Relaxed point defects in Sc3Ni6Pb5 (Immm)

Each is one defect in a periodic cell, named by the atoms that it adds and removes. Nearby atoms may have rearranged, and its site needn't be the most stable one. Unless it was free, the lattice is the bulk crystal's, which may come from another functional.

One Ni vacancy (Ni23Pb20Sc12), relaxed in r2SCAN:
55
Lattice="-6.701 4.85 5.8332 -6.701 4.85 -5.8332 -17.8694 0 0" pbc="T T T"
Pb -13.368 6.349 -3.953
Pb -13.457 3.308 -3.947
Pb -22.343 3.356 -3.864
Pb -9.005 3.364 -3.928
Pb -17.952 6.437 -3.871
Sc -20.279 5.01 -2.337
Sc -15.596 5.009 -2.279
Sc -11.111 5.007 -2.32
Sc -6.782 4.769 -2.243
Pb -19.818 1.661 -1.872
Pb -15.997 1.666 -1.884
Pb -24.613 8.282 -1.637
Ni -13.578 2.422 -1.291
Ni -4.359 2.438 -1.288
Ni -8.959 2.531 -1.312
Ni -26.809 7.031 -1.325
Ni -22.417 7.025 -1.302
Ni -17.919 7.016 -1.258
Ni -13.438 6.955 -1.343
Sc -13.585 0.052 -0.01
Sc -8.929 0.121 -0.011
Ni -17.894 2.08 -0.01
Ni -11.179 3.346 -0.016
Ni -6.779 3.356 -0.011
Ni -20.166 3.503 -0.011
Ni -15.627 3.524 -0.01
Pb -22.416 4.744 -0.014
Pb -17.915 4.738 -0.011
Pb -13.332 4.739 -0.01
Pb -9.027 4.791 -0.008
Ni -24.632 6.126 -0.009
Ni -20.181 6.258 -0.01
Ni -15.634 6.298 -0.01
Ni -11.192 6.408 -0.011
Sc -13.406 9.222 -0.013
Sc -17.845 9.673 -0.013
Ni -17.92 7.02 1.232
Ni -13.582 2.422 1.271
Ni -4.36 2.439 1.266
Ni -8.958 2.529 1.29
Ni -26.807 7.036 1.3
Ni -22.416 7.021 1.282
Ni -13.437 6.957 1.321
Pb -24.61 8.283 1.624
Pb -19.821 1.659 1.848
Pb -16 1.666 1.865
Sc -6.777 4.766 2.223
Sc -20.283 5.011 2.315
Sc -15.593 5.005 2.258
Sc -11.112 5.011 2.301
Pb -22.344 3.355 3.843
Pb -17.95 6.433 3.843
Pb -13.457 3.308 3.928
Pb -9.005 3.365 3.907
Pb -13.369 6.351 3.932
